Hexagonal NbTaGa from first principles

This crystal was built from TiTaAl (P63/mmc; itself a constructed crystal) by replacing Ti by Nb, then replacing Al by Ga.

Method
The geometry is from r2SCAN (VASP, 450 eV cutoff) under symmetry constraints. Single-point runs followed with the hybrid HSE06 (VASP). Values from PBEsol (VASP) and the machine-learned potential SevenNet-0 follow a separate relaxation.

Computing times, on virtual CPUs of a shared Intel Xeon server
Method | k-points | One run
r2SCAN (VASP) | 9×9×6 | not given
PBEsol (VASP) | 9×9×6 | not given
r2SCAN+rVV10 (VASP) | 9×9×6 | not given
TASK (VASP) | 9×9×6 | not given
HSE06 (VASP) | 8×8×6 | not given
SevenNet-0 | n/a | under 1 s on 1 CPU
PBEsol+DMFT (w2dynamics) | 12×12×10 | 9.3 min on 8 CPUs
One run is the wall time to compute the 6-atom cell from scratch, at fixed geometry with those k-points, plus any analysis of its bands, orbitals and charges, which differs between methods. HSE06 (VASP) takes its exact exchange from every second k-point along each axis. DMFT's k-points and times are for primitive cells, which can have fewer atoms, and one run covers its bands and all the iterations of its loop.

HSE06 tends to make a metal's bands too wide and its moments too large, so a GGA is often nearer to measurement. The density of states is a broadened average over interpolated bands, and can be 20% or more from the value at the Fermi level itself. The k-mesh alone can make changes of about 3% in the density of states, so its trend here is hardly resolved.

Properties
Property | r2SCAN | HSE06 | PBEsol | SevenNet-0
Formation energy (eV/atom) | −0.224 | n/a | −0.199 | −0.230
Volume per atom (Å³) | 16.84 | n/a | 16.50 | 17.19
Bulk modulus (GPa) | n/a | n/a | n/a | 167
Density of states within 0.4 eV of E_F (states/eV per atom) | 0.68 | 0.53 | 0.73 | n/a

It has no band gap in r2SCAN, and the states at the Fermi level are mainly Nb d and Ta d. It has none in HSE06 either. Dynamical mean-field theory (PBEsol+DMFT in w2dynamics; U = 3 eV and J = 0.48 eV on Nb d) describes the paramagnet at 600 K. Such results depend on U and J. The paramagnet is a Fermi liquid. It has a mass enhancement of 1.1 and no large unscreened d moment.

Stability
At 0 K, SevenNet-0 finds no imaginary vibration in a supercell of 48 atoms.

Structure
The crystal is hexagonal, P63/mmc (No. 194), with a = 4.632 Å, c = 5.436 Å. Its sites are Ga 2d (2/3, 1/3, 1/4); Nb 2c (1/3, 2/3, 1/4); Ta 2a (0, 0, 0).